Relaxed structures from a DFT study of F on O's site next to a vacancy of O in HfSiO4 (I41/amd)

They can include metastable forms, forms that only their symmetry keeps from distorting, and reference structures, such as a clean host or a free molecule. Many lattices were held, and may come from another functional. Learned potentials proposed many of the starting structures, and made any amorphous part.

A supercell with the defect (1 F, 16 Hf, 62 O and 16 Si atoms, charge -2, net moment 1 μB), relaxed in r2SCAN:
95
Lattice="-6.5812 -6.5812 -5.9708 -6.5812 6.5812 5.9708 -6.5812 6.5812 -5.9708" pbc="T T T"
O -13.248 0.399 -10.751
Si -13.173 1.626 -9.7
O -11.964 1.615 -8.615
O -14.382 1.665 -8.619
Hf -9.872 1.65 -8.218
O -9.871 -2.854 -7.812
O -9.872 -0.427 -7.77
O -9.872 3.732 -7.806
O -16.453 3.764 -7.781
O -13.166 3.708 -7.14
Si -9.872 -1.658 -6.708
Hf -13.157 1.639 -6.71
Si -9.872 4.934 -6.717
Si -16.453 5.02 -6.736
O -11.089 1.707 -6.294
O -8.655 1.707 -6.294
O -11.103 -1.681 -5.654
O -8.64 -1.681 -5.654
O -11.089 4.907 -5.64
O -8.655 4.907 -5.64
O -17.668 4.966 -5.646
O -15.238 4.966 -5.646
Hf -6.534 -1.667 -5.236
Si -9.872 1.672 -5.203
Hf -13.152 4.933 -5.225
Hf -6.591 4.933 -5.225
O -6.566 -3.746 -4.808
O -13.164 0.429 -4.811
O -6.58 0.429 -4.811
O -13.171 2.856 -4.803
O -6.572 2.856 -4.803
O -13.077 6.98 -4.78
O -9.873 0.376 -4.281
O -9.872 2.873 -4.091
O -16.453 7.043 -4.111
O -9.872 7.029 -4.148
Hf -9.872 -1.572 -3.733
Si -13.158 1.64 -3.721
Si -6.586 1.64 -3.721
Hf -9.872 4.931 -3.663
Hf -16.453 4.982 -3.742
Si -13.152 8.207 -3.73
O -7.78 -1.659 -3.324
O -5.357 -1.648 -3.326
O -14.374 4.937 -3.312
O -11.951 4.941 -3.31
O -7.792 4.942 -3.31
O -5.369 4.937 -3.312
O -14.396 1.622 -2.671
O -5.348 1.623 -2.671
O -11.972 1.664 -2.627
O -7.771 1.663 -2.627
O -14.361 8.197 -2.644
O -11.943 8.248 -2.648
Hf -9.872 8.318 -2.257
Si -6.571 -1.658 -2.248
Hf -3.291 1.647 -2.243
Si -13.158 4.925 -2.232
Si -6.585 4.925 -2.231
Hf -9.872 1.919 -2.05
O -9.872 -0.393 -1.879
F -9.874 6.279 -1.89
O -3.29 -0.42 -1.812
O -6.532 -0.455 -1.163
O -13.189 3.706 -1.163
O -6.554 3.706 -1.164
O -13.146 6.143 -1.158
O -6.597 6.143 -1.158
O -13.16 10.29 -1.169
Hf -13.151 1.617 -0.749
Hf -6.593 1.617 -0.749
Si -9.872 4.054 -0.725
Hf -13.167 8.221 -0.74
O -4.503 1.661 -0.334
O -2.078 1.661 -0.333
O -11.086 8.239 -0.344
O -8.658 8.239 -0.344
O -11.183 1.338 -0.227
O -8.561 1.339 -0.227
O -11.07 4.792 0.309
O -8.673 4.79 0.31
Si -9.872 1.695 0.691
Si -3.291 1.658 0.747
Hf -6.628 4.914 0.735
Si -9.872 8.229 0.734
O -6.595 2.835 1.163
O -3.29 2.879 1.827
O -9.872 7.009 1.8
O -9.872 9.449 1.807
O -9.872 2.832 1.883
Hf -9.872 4.927 2.17
O -7.805 4.933 2.645
O -5.382 4.922 2.647
Si -6.591 4.923 3.723
O -6.631 6.126 4.808

A supercell with the defect (1 F, 16 Hf, 62 O and 16 Si atoms, charge -2, net moment 1 μB), relaxed in HSE06:
95
Lattice="-6.5812 -6.5812 -5.9708 -6.5812 6.5812 5.9708 -6.5812 6.5812 -5.9708" pbc="T T T"
O -13.244 0.402 -10.753
Si -13.173 1.627 -9.701
O -11.967 1.616 -8.613
O -14.379 1.665 -8.618
Hf -9.872 1.649 -8.219
O -9.872 -2.852 -7.814
O -9.872 -0.431 -7.774
O -9.872 3.732 -7.808
O -16.453 3.763 -7.782
O -13.167 3.713 -7.137
Si -9.872 -1.659 -6.708
Hf -13.158 1.64 -6.71
Si -9.872 4.933 -6.718
Si -16.453 5.015 -6.734
O -11.086 1.703 -6.298
O -8.657 1.703 -6.298
O -11.101 -1.68 -5.653
O -8.643 -1.68 -5.653
O -11.087 4.907 -5.641
O -8.657 4.907 -5.641
O -17.665 4.963 -5.642
O -15.241 4.963 -5.641
Hf -6.535 -1.668 -5.235
Si -9.872 1.669 -5.205
Hf -13.153 4.935 -5.225
Hf -6.591 4.935 -5.225
O -6.568 -3.748 -4.809
O -13.164 0.433 -4.813
O -6.579 0.433 -4.813
O -13.17 2.855 -4.806
O -6.573 2.855 -4.806
O -13.08 6.983 -4.782
O -9.871 0.374 -4.284
O -9.871 7.03 -4.153
O -9.872 2.871 -4.096
O -16.453 7.043 -4.109
Hf -9.872 -1.567 -3.731
Si -13.16 1.642 -3.722
Si -6.584 1.642 -3.722
Hf -9.872 4.928 -3.67
Hf -16.453 4.979 -3.74
Si -13.152 8.208 -3.73
O -7.777 -1.658 -3.326
O -5.361 -1.646 -3.326
O -14.37 4.938 -3.313
O -11.952 4.943 -3.314
O -7.791 4.943 -3.314
O -5.373 4.938 -3.313
O -14.395 1.622 -2.67
O -5.348 1.622 -2.67
O -11.979 1.667 -2.624
O -7.765 1.668 -2.624
O -14.357 8.197 -2.642
O -11.945 8.246 -2.647
Hf -9.872 8.319 -2.261
Si -6.572 -1.657 -2.247
Hf -3.291 1.646 -2.244
Si -13.155 4.926 -2.231
Si -6.588 4.926 -2.231
Hf -9.872 1.933 -2.043
O -9.872 -0.402 -1.879
F -9.871 6.282 -1.901
O -3.291 -0.423 -1.814
O -6.536 -0.456 -1.16
O -13.184 3.71 -1.161
O -6.56 3.71 -1.161
O -13.144 6.141 -1.155
O -6.6 6.141 -1.156
O -13.158 10.293 -1.167
Hf -13.148 1.618 -0.751
Hf -6.595 1.618 -0.751
Si -9.872 4.056 -0.713
Hf -13.167 8.221 -0.739
O -4.501 1.661 -0.337
O -2.08 1.661 -0.337
O -11.083 8.24 -0.346
O -8.66 8.24 -0.345
O -11.18 1.345 -0.227
O -8.563 1.345 -0.227
O -11.068 4.79 0.32
O -8.676 4.79 0.32
Si -9.872 1.691 0.695
Si -3.291 1.658 0.744
Hf -6.628 4.914 0.736
Si -9.872 8.228 0.734
O -6.594 2.834 1.161
O -3.291 2.875 1.828
O -9.872 7.01 1.801
O -9.872 9.445 1.81
O -9.872 2.828 1.884
Hf -9.872 4.925 2.171
O -7.802 4.935 2.645
O -5.385 4.923 2.645
Si -6.59 4.924 3.724
O -6.627 6.125 4.811

A supercell with the defect (1 F, 16 Hf, 62 O and 16 Si atoms, charge -2, net moment 1 μB), relaxed in PBEsol:
95
Lattice="-6.5812 -6.5812 -5.9708 -6.5812 6.5812 5.9708 -6.5812 6.5812 -5.9708" pbc="T T T"
O -13.251 0.397 -10.76
Si -13.173 1.625 -9.699
O -11.963 1.615 -8.604
O -14.385 1.663 -8.608
Hf -9.872 1.651 -8.222
O -9.872 -2.855 -7.82
O -9.872 -0.423 -7.784
O -9.872 3.729 -7.813
O -16.453 3.765 -7.793
O -13.166 3.706 -7.129
Si -9.872 -1.656 -6.709
Hf -13.157 1.639 -6.71
Si -9.872 4.934 -6.715
Si -16.453 5.023 -6.736
O -11.09 1.704 -6.301
O -8.653 1.704 -6.301
O -11.105 -1.676 -5.643
O -8.639 -1.677 -5.643
O -11.089 4.904 -5.625
O -8.655 4.904 -5.625
O -17.671 4.967 -5.638
O -15.235 4.967 -5.638
Hf -6.53 -1.667 -5.236
Si -9.872 1.674 -5.201
Hf -13.153 4.933 -5.225
Hf -6.591 4.933 -5.225
O -6.565 -3.744 -4.816
O -13.166 0.426 -4.821
O -6.578 0.426 -4.821
O -13.171 2.858 -4.812
O -6.573 2.858 -4.812
O -13.074 6.978 -4.79
O -9.872 0.382 -4.256
O -9.872 2.874 -4.075
O -9.872 7.023 -4.132
O -16.453 7.056 -4.115
Hf -9.872 -1.58 -3.737
Si -13.157 1.639 -3.722
Si -6.587 1.638 -3.721
Hf -9.872 4.928 -3.661
Hf -16.453 4.995 -3.745
Si -13.152 8.207 -3.728
O -7.783 -1.66 -3.333
O -5.355 -1.646 -3.335
O -14.377 4.938 -3.322
O -11.95 4.942 -3.319
O -7.794 4.941 -3.319
O -5.367 4.938 -3.322
O -14.395 1.621 -2.66
O -5.349 1.621 -2.659
O -11.963 1.659 -2.622
O -7.781 1.659 -2.622
O -14.362 8.195 -2.633
O -11.94 8.244 -2.637
Si -6.571 -1.659 -2.248
Hf -3.291 1.649 -2.242
Si -13.159 4.923 -2.231
Si -6.585 4.924 -2.231
Hf -9.872 8.309 -2.25
Hf -9.872 1.881 -2.065
O -9.872 -0.387 -1.89
F -9.871 6.259 -1.884
O -3.291 -0.417 -1.82
O -6.528 -0.454 -1.153
O -13.189 3.702 -1.154
O -6.555 3.702 -1.154
O -13.159 10.287 -1.159
O -13.147 6.144 -1.148
O -6.597 6.145 -1.149
Hf -13.151 1.616 -0.748
Hf -6.593 1.616 -0.748
Si -9.872 4.04 -0.727
Hf -13.168 8.22 -0.739
O -11.087 8.241 -0.352
O -8.657 8.241 -0.352
O -4.505 1.658 -0.34
O -2.076 1.658 -0.34
O -11.188 1.322 -0.245
O -8.556 1.322 -0.245
O -11.072 4.788 0.316
O -8.673 4.788 0.316
Si -9.872 1.723 0.672
Si -3.291 1.654 0.75
Hf -6.633 4.914 0.735
Si -9.872 8.236 0.739
O -6.598 2.837 1.155
O -3.291 2.877 1.839
O -9.872 7.012 1.812
O -9.872 9.459 1.819
O -9.872 2.841 1.897
Hf -9.872 4.928 2.172
O -7.808 4.935 2.636
O -5.38 4.921 2.638
Si -6.592 4.922 3.723
O -6.635 6.127 4.818

A supercell with the defect (1 F, 16 Hf, 62 O and 16 Si atoms, charge -2, net moment 1 μB), relaxed in RPBE:
95
Lattice="-6.5812 -6.5812 -5.9708 -6.5812 6.5812 5.9708 -6.5812 6.5812 -5.9708" pbc="T T T"
O -13.259 0.393 -10.749
Si -13.173 1.626 -9.699
O -11.959 1.613 -8.614
O -14.388 1.664 -8.616
Hf -9.872 1.654 -8.223
O -9.872 -2.857 -7.811
O -9.872 -0.417 -7.77
O -9.872 3.728 -7.807
O -16.453 3.758 -7.782
O -13.164 3.703 -7.142
Si -9.872 -1.656 -6.708
Hf -13.156 1.639 -6.709
Si -9.872 4.934 -6.714
Si -16.453 5.023 -6.74
O -11.094 1.71 -6.291
O -8.649 1.71 -6.29
O -11.109 -1.678 -5.653
O -8.635 -1.679 -5.653
O -17.675 4.966 -5.651
O -15.231 4.966 -5.651
O -11.092 4.901 -5.634
O -8.652 4.901 -5.634
Hf -6.53 -1.666 -5.238
Si -9.872 1.672 -5.201
Hf -13.152 4.933 -5.227
Hf -6.592 4.933 -5.227
O -6.561 -3.74 -4.807
O -13.164 0.423 -4.811
O -6.58 0.423 -4.811
O -13.173 2.862 -4.801
O -6.57 2.862 -4.801
O -13.066 6.975 -4.779
O -9.872 0.378 -4.266
O -9.872 2.875 -4.083
O -9.872 7.013 -4.132
O -16.453 7.057 -4.122
Hf -9.872 -1.58 -3.735
Si -13.156 1.639 -3.721
Si -6.587 1.639 -3.721
Hf -16.453 4.999 -3.747
Si -13.151 8.207 -3.729
Hf -9.872 4.917 -3.645
O -7.785 -1.661 -3.324
O -5.35 -1.645 -3.33
O -14.381 4.942 -3.314
O -11.946 4.937 -3.303
O -7.798 4.936 -3.303
O -5.362 4.942 -3.314
O -14.399 1.622 -2.67
O -5.345 1.621 -2.67
O -11.959 1.657 -2.633
O -7.785 1.657 -2.633
O -14.365 8.193 -2.644
O -11.937 8.245 -2.645
Si -6.568 -1.658 -2.25
Hf -3.291 1.65 -2.239
Si -13.162 4.924 -2.231
Si -6.581 4.924 -2.231
Hf -9.872 8.305 -2.246
Hf -9.872 1.901 -2.062
O -9.872 -0.385 -1.886
O -3.291 -0.414 -1.81
F -9.871 6.249 -1.847
O -6.523 -0.45 -1.165
O -13.196 3.698 -1.165
O -6.548 3.698 -1.165
O -13.149 6.149 -1.158
O -6.594 6.149 -1.159
O -13.161 10.284 -1.171
Hf -13.151 1.617 -0.749
Hf -6.593 1.617 -0.749
Si -9.872 4.043 -0.739
Hf -13.169 8.22 -0.739
O -4.508 1.656 -0.327
O -2.073 1.656 -0.327
O -11.091 8.24 -0.34
O -8.653 8.24 -0.34
O -11.191 1.315 -0.233
O -8.553 1.316 -0.233
O -11.073 4.801 0.29
O -8.671 4.801 0.29
Si -9.872 1.727 0.668
Hf -6.633 4.915 0.733
Si -9.872 8.239 0.739
Si -3.291 1.647 0.756
O -6.602 2.841 1.164
O -3.291 2.877 1.832
O -9.872 7.01 1.801
O -9.872 9.465 1.809
O -9.872 2.848 1.883
Hf -9.872 4.934 2.163
O -7.813 4.936 2.641
O -5.378 4.92 2.647
Si -6.594 4.923 3.721
O -6.64 6.131 4.805

A supercell with the defect (1 F, 30 Hf, 118 O and 30 Si atoms, charge -2, net moment 1 μB), relaxed in r2SCAN:
179
Lattice="9.8718 3.2906 8.9562 3.2906 -9.8718 -8.9562 -3.2906 9.8718 -8.9562" pbc="T T T"
O 0.013 0.432 -16.755
Si 0.007 1.645 -15.679
O 1.213 -1.648 -15.247
O 1.215 1.638 -14.595
Hf 3.296 1.672 -14.183
O 3.285 -0.422 -13.763
O 0.001 3.707 -13.107
Si 3.276 -1.637 -12.683
Hf 0 1.635 -12.689
O 2.088 -4.933 -12.281
O 2.073 1.65 -12.272
O 4.503 1.65 -12.273
O 2.066 -1.643 -11.605
O 4.498 -1.639 -11.608
Si 3.291 -4.932 -11.194
Si 3.288 1.662 -11.194
Hf 0.001 4.936 -11.196
O -0.018 0.426 -10.785
O 6.577 0.441 -10.791
O 0.002 2.854 -10.785
O 6.579 2.858 -10.77
O 3.283 -6.149 -10.12
O 3.297 -3.717 -10.116
O 3.28 0.442 -10.121
O 3.29 2.876 -10.119
Hf 3.309 -8.229 -9.709
Hf 3.283 -1.634 -9.699
Si -0.003 1.64 -9.707
Si 6.58 1.64 -9.689
Hf 3.291 4.991 -9.722
O 1.21 -1.652 -9.283
O 5.364 -1.585 -9.285
O -1.224 4.905 -9.275
O 1.208 4.941 -9.292
O 5.372 4.943 -9.29
O 5.359 -4.977 -8.644
O 1.212 1.641 -8.629
O 5.358 1.625 -8.627
O 7.802 1.622 -8.627
O -1.227 8.241 -8.606
Hf 3.303 -4.93 -8.208
Si 6.575 -1.631 -8.182
Hf 3.299 1.659 -8.213
Si -0.002 4.934 -8.209
Si 6.588 4.926 -8.214
O 3.293 -7.013 -7.799
O 3.306 -2.85 -7.794
O 3.28 -0.423 -7.791
O 3.283 3.728 -7.8
O 3.284 6.152 -7.789
O 6.576 -2.929 -7.262
O 6.579 -0.425 -7.076
O 0.019 3.719 -7.131
O 6.576 3.729 -7.125
O -0.004 6.149 -7.13
O 6.593 6.158 -7.143
Hf 6.585 -4.879 -6.698
Si 3.295 -1.636 -6.705
Hf 0.008 1.648 -6.719
Si 3.285 4.935 -6.72
Hf -0.003 8.236 -6.715
Hf 6.579 1.624 -6.635
O 2.066 -4.944 -6.303
O 4.489 -4.945 -6.308
O 2.077 1.647 -6.299
O 4.496 1.679 -6.304
O 8.665 1.677 -6.302
O 2.069 8.223 -6.297
O 4.507 8.22 -6.297
O 2.052 -1.663 -5.659
O 8.661 4.941 -5.65
O 4.477 -1.619 -5.607
O 8.68 -1.628 -5.606
O 2.077 4.932 -5.633
O 4.504 4.947 -5.647
Hf 6.582 4.994 -5.253
Si 3.281 -4.948 -5.226
Si 3.295 1.641 -5.218
Si 9.866 1.636 -5.215
Hf -0.004 4.939 -5.219
Si 3.287 8.222 -5.226
Hf 6.579 -1.385 -5.036
O 6.582 -3.708 -4.863
F 6.583 2.974 -4.863
O 6.581 -6.142 -4.789
O 0.006 0.434 -4.811
O 0.011 2.859 -4.804
O 0 7.018 -4.807
O 6.577 7.037 -4.816
O 3.239 -3.746 -4.141
O 9.927 -3.749 -4.142
O 3.261 0.423 -4.147
O 9.899 0.417 -4.146
O 3.303 2.859 -4.146
O 9.859 2.854 -4.142
O 3.287 7.012 -4.141
O 3.288 9.439 -4.147
Si 6.583 -4.88 -3.752
Hf 3.304 -1.671 -3.733
Hf 9.857 -1.676 -3.733
Si 6.581 0.754 -3.713
Si 0.018 1.644 -3.725
Hf 3.295 4.933 -3.729
Si 6.575 8.241 -3.725
O 1.204 -1.648 -3.324
O 1.222 4.94 -3.309
O 5.372 4.948 -3.34
O 7.794 4.95 -3.341
O 5.267 -1.958 -3.214
O 7.894 -1.959 -3.212
O 5.368 -4.917 -2.658
O 7.797 -4.918 -2.658
O 5.386 1.497 -2.675
O 7.778 1.494 -2.677
O 5.358 8.23 -2.652
O 1.23 1.644 -2.649
O 7.785 8.211 -2.647
Si 6.58 -1.591 -2.302
Hf 3.355 1.629 -2.25
Hf 9.812 1.622 -2.253
Si 6.583 4.925 -2.259
Hf 9.876 -4.939 -2.239
Hf 3.28 8.236 -2.222
O 3.195 -2.892 -1.787
O 9.968 -2.893 -1.789
O 3.289 -0.451 -1.822
O 9.872 -0.453 -1.825
O 3.313 3.724 -1.841
O 3.293 6.155 -1.809
O 6.594 3.712 -1.188
O 6.573 6.141 -1.173
O 6.587 10.294 -1.161
O 6.58 -2.824 -1.131
O 6.579 -0.458 -1.104
Hf 6.582 1.63 -0.818
Si 3.27 -1.659 -0.74
Si 9.891 -1.66 -0.744
Si 3.297 4.925 -0.744
Hf 6.569 8.218 -0.736
O 11.1 -4.961 -0.326
O 2.087 1.65 -0.328
O 4.513 1.663 -0.333
O 8.652 1.654 -0.339
O 4.496 8.283 -0.327
O 4.483 -1.659 0.341
O 8.677 -1.659 0.338
O 11.098 -1.62 0.343
O 4.52 4.899 0.317
O 8.657 4.943 0.328
Hf 6.577 -1.648 0.72
Si 3.3 1.663 0.75
Si 9.864 1.652 0.74
Hf 6.575 4.922 0.739
Hf 6.57 11.514 0.754
O 6.582 0.426 1.166
O 6.591 2.863 1.156
O 6.559 7.009 1.161
O 6.585 9.436 1.169
O 3.302 0.441 1.823
O 9.85 0.439 1.822
O 3.294 2.869 1.838
O 9.865 2.865 1.819
Hf 9.866 -1.627 2.229
Si 6.584 1.646 2.227
Si 6.572 8.22 2.253
O 5.386 4.924 2.65
O 7.81 4.927 2.65
O 5.372 1.649 3.316
O 7.794 1.649 3.317
O 7.816 8.197 3.299
Hf 9.871 1.653 3.734
Si 6.597 4.922 3.728
O 9.865 -0.42 4.152
O 6.585 3.709 4.809
Hf 6.579 1.642 5.226
O 8.653 1.647 5.646
O 8.673 4.916 6.307
Si 9.874 1.639 6.719
O 9.877 2.852 7.798
